Relaxed surfaces of Sm3S4 (I-43d)

Miller indices refer to the conventional cell with roughly a = 8.5 Å. A slab's termination, or an adsorbate's site, needn't be the most stable one. Unless it was free, the lattice is the bulk crystal's, which may come from another functional.

A (211) slab (24 S and 18 Sm atoms), relaxed in r2SCAN with the first 18 atoms held:
42
Lattice="7.3323 0 0 0 11.9735 0 0 0 25.6167" pbc="T T F"
S 3.309 0 10.974
S 6.975 5.987 10.974
S 4.531 8.105 11.186
S 0.865 9.855 11.186
S 2.294 2.993 11.692
S 5.96 2.993 11.692
Sm 0.611 0.748 12.124
Sm 4.277 5.238 12.124
S 2.087 6.862 12.915
S 5.753 11.099 12.915
Sm 6.721 8.232 12.988
Sm 3.055 9.728 12.988
Sm 4.277 1.497 13.42
Sm 0.611 4.49 13.42
S 2.087 0 14.43
S 5.753 5.987 14.43
S 6.975 2.118 14.643
S 3.309 3.868 14.643
S 2.427 1.703 7.828
S 6.093 4.283 7.828
S 7.267 8.8 8.276
S 3.601 9.16 8.276
Sm 5.455 6.791 8.742
Sm 1.789 11.169 8.742
Sm 4.45 2.613 9.332
Sm 0.784 3.374 9.332
S 6.809 0.778 9.393
S 3.143 5.208 9.393
Sm 1.903 7.588 9.998
Sm 5.569 10.372 9.998
S 1.098 8.962 15.353
S 4.765 8.998 15.353
Sm 3.049 6.623 15.581
Sm 6.716 11.337 15.581
Sm 1.85 2.206 16.344
Sm 5.516 3.781 16.344
S 4.473 1.065 16.569
S 0.807 4.922 16.569
Sm 6.604 7.246 16.683
Sm 2.937 10.714 16.683
S 0.875 0.089 17.778
S 4.541 5.898 17.778

A (211) slab (24 S and 18 Sm atoms), relaxed in r2SCAN with the first 18 atoms held:
42
Lattice="7.3323 0 0 0 11.9735 0 0 0 25.8294" pbc="T T F"
S 3.309 0 10.974
S 6.975 5.987 10.974
S 4.531 8.105 11.186
S 0.865 9.855 11.186
S 2.294 2.993 11.692
S 5.96 2.993 11.692
Sm 0.611 0.748 12.124
Sm 4.277 5.238 12.124
S 2.087 6.862 12.915
S 5.753 11.099 12.915
Sm 6.721 8.232 12.988
Sm 3.055 9.728 12.988
Sm 4.277 1.497 13.42
Sm 0.611 4.49 13.42
S 2.087 0 14.43
S 5.753 5.987 14.43
S 6.975 2.118 14.643
S 3.309 3.868 14.643
S 2.314 1.76 7.832
S 7.296 8.866 8.26
S 3.587 9.177 8.279
Sm 1.731 11.188 8.741
Sm 5.455 6.956 8.833
S 6.731 0.827 9.353
S 3.316 5.169 9.367
Sm 0.683 3.382 9.474
Sm 4.255 2.367 9.564
Sm 1.897 7.542 9.918
Sm 5.563 10.424 10.005
S 4.583 8.86 15.07
S 1.056 8.906 15.532
Sm 2.864 6.519 15.611
Sm 6.737 11.356 15.876
Sm 1.847 2.224 16.342
Sm 5.51 3.856 16.33
S 4.482 1.148 16.469
S 0.723 4.967 16.617
Sm 3.195 10.673 16.82
Sm 6.268 7.586 16.864
S 4.394 5.872 17.781
S 1.128 0.135 17.852
S 5.543 9.935 18.01

A (100) slab (24 S and 18 Sm atoms), relaxed in r2SCAN with the first 16 atoms held:
42
Lattice="8.4666 0 0 0 8.4666 0 0 0 28.1598" pbc="T T F"
S 1.498 5.731 11.963
S 6.969 6.969 11.963
Sm 4.233 6.35 12.403
S 3.615 0.619 12.842
S 4.852 3.615 12.842
Sm 6.35 1.058 13.461
Sm 2.117 3.175 13.461
S 0.619 0.619 14.08
S 7.848 3.615 14.08
Sm 0 6.35 14.52
S 2.735 5.731 14.959
S 5.731 6.969 14.959
Sm 3.175 0 15.578
Sm 5.292 4.233 15.578
S 5.731 1.498 16.197
S 2.735 2.735 16.197
S 2.823 3.16 7.857
Sm 0.41 2.241 8.434
S 7.925 4.784 8.629
S 0.46 7.954 8.559
Sm 2.118 5.593 9.175
Sm 6.382 7.164 9.34
S 3.648 7.928 9.763
S 4.828 4.932 9.954
Sm 4.071 2.224 10.214
S 6.769 1.503 10.464
S 1.391 2.674 10.909
Sm 7.353 4.168 11.318
Sm 0.983 8.442 11.339
Sm 8.411 2.049 16.347
S 7.981 4.783 17.014
S 0.587 7.864 16.986
Sm 6.456 7.195 18.012
Sm 2.109 5.468 18.051
S 3.571 7.912 18.446
Sm 4.283 2.145 18.513
S 5.008 4.811 18.452
S 6.881 1.279 19.347
Sm 1.045 0.375 19.477
Sm 7.598 3.948 19.541
S 1.818 3.068 19.617
S 0.05 6.411 20.08

A (110) slab (16 S and 12 Sm atoms), relaxed in r2SCAN with the first 11 atoms held:
28
Lattice="7.3323 0 0 -2.4441 6.9129 0 0 0 26.8118" pbc="T T F"
S -0.357 4.68 11.345
Sm 3.055 0.432 11.472
S 4.531 2.739 12.22
S 3.309 6.195 12.22
Sm 1.833 3.889 12.968
S 0.865 1.223 13.095
Sm -1.833 5.185 13.717
S 0.865 6.408 14.338
Sm 5.499 1.296 14.465
S -0.15 3.456 15.213
S 3.516 3.456 15.213
Sm 3.387 1.665 8.158
S 5.778 3.003 8.249
Sm 0.532 4.691 8.76
S -1.196 6.851 9.043
S 2.465 6.596 9.063
Sm 4.352 4.713 9.982
S 2.05 2.893 10.173
Sm 6.684 1.504 10.51
S 4.588 6.441 15.976
Sm 1.925 1.293 16.148
Sm 1.68 5.106 16.95
S 4.566 1.141 17.313
Sm 5.44 3.851 17.413
S -0.481 6.151 18.235
S 0.606 2.731 18.261
Sm 6.833 0.295 18.644
S 3.438 4.738 19.024

A (111) slab (40 S and 30 Sm atoms), relaxed in r2SCAN with the first 28 atoms held:
70
Lattice="11.9735 0 0 5.9868 10.3694 0 0 0 29.1093" pbc="T T F"
Sm 2.245 0.432 12.364
Sm 10.477 1.728 12.364
Sm 5.238 8.209 12.364
S 9.855 4.68 12.618
S 14.967 6.195 12.618
S 11.099 9.864 12.618
S 5.987 3.456 12.825
Sm 12.722 4.753 13.586
Sm 9.728 7.345 13.586
Sm 13.47 8.641 13.586
S 8.105 1.223 13.84
S 2.993 2.739 13.84
S 6.862 6.408 13.84
S 0 0 14.047
Sm 5.238 1.296 14.808
Sm 8.232 3.889 14.808
Sm 4.49 5.185 14.808
S 11.099 2.951 15.062
S 15.842 8.136 15.062
S 8.98 9.652 15.062
S 11.974 6.913 15.269
Sm 9.728 0.432 16.03
Sm 1.497 1.728 16.03
Sm 6.735 8.209 16.03
S 14.092 4.68 16.284
S 8.98 6.195 16.284
S 12.849 9.864 16.284
S 5.987 3.456 16.491
S 11.192 2.524 7.768
S 16.166 8.431 7.768
S 8.563 9.784 7.768
Sm 9.669 0.485 8.771
Sm 1.573 1.754 8.771
Sm 6.719 8.131 8.771
S 13.951 4.712 8.938
S 9.079 6.301 8.938
S 12.891 9.726 8.938
Sm 11.093 4.558 9.725
Sm 14.453 7.328 9.725
Sm 10.375 8.853 9.725
S 3.994 1.384 10.23
S 8.778 2.767 10.23
S 5.189 6.218 10.23
S 0 0 10.364
Sm 6.759 1.159 11.17
Sm 3.611 3.936 11.17
Sm 7.59 5.274 11.17
S 11.974 6.913 11.34
S 12.803 2.934 11.43
S 8.113 8.184 11.43
S 15.004 9.62 11.43
Sm 11.407 4.734 17.293
Sm 14.144 7.512 17.293
Sm 10.37 8.493 17.293
S 0 0 17.651
S 4.034 1.003 17.743
S 9.088 2.992 17.743
S 4.839 6.375 17.743
Sm 6.867 1.442 18.342
Sm 3.802 3.701 18.342
Sm 7.291 5.226 18.342
S 11.974 6.913 18.82
S 13.071 2.943 18.894
S 7.987 7.947 18.894
S 14.863 9.848 18.894
Sm 1.986 0.301 19.522
Sm 10.72 1.569 19.522
Sm 5.255 8.499 19.522
S 5.987 3.456 19.997
S 0 0 21.362

A (332) slab (48 S and 36 Sm atoms), relaxed in r2SCAN with the first 32 atoms held:
84
Lattice="11.9735 0 0 0 14.0402 0 0 0 27.6096" pbc="T T F"
S 8.98 1.571 11.979
S 2.993 8.591 11.979
S 2.118 0.079 12.243
S 9.855 7.099 12.243
Sm 10.477 4.148 12.507
Sm 1.497 11.168 12.507
Sm 2.245 2.872 12.732
S 5.987 5.93 12.659
Sm 9.728 9.892 12.732
S 5.987 12.95 12.659
S 5.112 1.993 13.145
S 6.862 9.013 13.145
Sm 11.225 0.319 13.183
Sm 0.748 7.339 13.183
S 2.993 5.4 13.784
S 8.98 12.42 13.784
S 8.105 3.908 14.048
S 3.868 10.928 14.048
Sm 7.483 0.957 14.312
Sm 4.49 7.977 14.312
S 0 2.739 14.464
Sm 8.232 6.701 14.537
S 0 9.759 14.464
Sm 3.742 13.721 14.537
Sm 5.238 4.148 14.988
S 11.099 5.822 14.95
Sm 6.735 11.168 14.988
S 0.875 12.842 14.95
S 2.993 2.209 15.589
S 8.98 9.229 15.589
S 9.855 0.717 15.853
S 2.118 7.737 15.853
S 11.211 3.96 7.818
S 0.763 10.98 7.818
S 2.622 1.014 8.379
S 9.351 8.035 8.379
S 1.942 6.475 8.625
S 10.031 13.496 8.625
Sm 1.587 3.461 8.988
Sm 10.387 10.481 8.988
Sm 9.664 2.152 9.203
Sm 2.309 9.172 9.203
Sm 11.133 6.302 9.37
Sm 0.84 13.322 9.37
S 6.874 1.203 9.555
S 5.099 8.223 9.555
S 8.82 4.735 10.194
S 3.153 11.755 10.194
S 4.029 3.457 10.43
S 7.944 10.477 10.43
Sm 4.35 0.575 10.525
Sm 7.624 7.595 10.525
S 11.963 2.029 10.82
S 0.011 9.049 10.82
Sm 3.668 6.12 10.918
Sm 8.305 13.14 10.918
Sm 6.769 3.387 11.426
S 0.858 5.125 11.395
Sm 5.205 10.407 11.426
S 11.116 12.146 11.395
Sm 1.597 4.673 16.165
S 5.995 6.644 16.212
Sm 10.376 11.693 16.165
S 5.979 13.664 16.212
Sm 9.787 3.654 16.358
Sm 2.186 10.674 16.358
Sm 0.679 1.014 16.664
Sm 11.294 8.034 16.664
S 7.056 2.724 16.932
S 4.918 9.744 16.932
S 9.093 6.273 17.549
S 2.88 13.293 17.549
Sm 4.615 1.647 17.761
S 3.99 4.465 17.807
Sm 7.358 8.667 17.761
S 7.984 11.485 17.807
Sm 7.995 0.233 17.969
S 0.003 3.285 17.95
Sm 3.979 7.253 17.969
S 11.971 10.305 17.95
Sm 6.714 5.108 18.373
Sm 5.259 12.128 18.373
S 5.951 0.341 19.756
S 6.022 7.361 19.756

A (321) slab (40 S and 30 Sm atoms), relaxed in r2SCAN with the first 29 atoms held:
70
Lattice="7.3323 0 0 -2.4441 18.2898 0 0 0 28.0968" pbc="T T F"
Sm 0.611 13.554 11.738
S 4.531 5.768 11.925
S 3.309 14.913 11.925
Sm 4.277 2.776 12.303
S 0.865 7.487 12.256
S 3.309 9.607 12.447
Sm 1.833 17.147 12.869
Sm 0.611 1.796 13.435
S 2.087 4.221 13.387
S -0.357 15.486 13.578
Sm -0.611 5.552 13.718
Sm 0.611 10.125 13.718
S -1.372 12.411 13.718
S 2.294 12.411 13.718
Sm 3.055 7.022 14.001
S 5.753 8.381 14.188
S 4.531 17.526 14.188
S 3.309 0.955 14.518
Sm 4.277 14.534 14.566
S 5.753 3.075 14.71
Sm 4.277 10.615 15.132
S 2.087 15.979 15.65
Sm 0.611 13.554 15.698
S 2.087 8.954 15.841
Sm 3.055 3.593 15.98
S 1.072 5.879 15.98
S 4.738 5.879 15.98
Sm -0.611 17.31 15.98
Sm 5.499 0.49 16.263
S 5.967 2.61 7.935
S 4.43 17.356 8.787
S -0.066 7.024 9.166
S 3.588 7.373 9.241
Sm 3.252 14.9 9.219
Sm 4.427 0.666 9.318
Sm 5.392 4.951 9.27
Sm 0.573 1.742 9.565
S 3.054 3.228 9.589
S 2.278 12.249 9.677
S -1.571 14.006 10.014
Sm 1.748 9.244 10.121
S 0.995 16.219 10.126
Sm 1.908 5.491 10.617
Sm 5.571 8.217 11.122
S -0.489 10.675 11.078
Sm -1.674 16.61 11.24
S -0.355 3.784 11.285
S 2.354 0.648 11.466
S 5.994 0.695 11.514
Sm 4.338 12.114 11.476
S 0.812 1.809 16.377
S -0.359 10.957 16.397
S 3.334 12.755 16.746
Sm -0.694 8.139 16.882
S -1.547 14.795 16.864
Sm 6.713 4.049 17.217
Sm 2.768 6.94 17.898
S 4.702 2.457 18.06
S 4.423 9.513 18.104
Sm 1.865 10.708 18.081
Sm 3.043 15.269 18.235
S 4.872 17.586 18.311
Sm 5.513 12.256 18.397
S 1.165 17.434 18.461
Sm 2.178 1.495 18.689
S 1.856 4.264 18.675
S 0.796 13.363 18.809
S 0.86 8.412 19.127
Sm -0.745 15.639 19.323
S 4.538 14.069 20.193
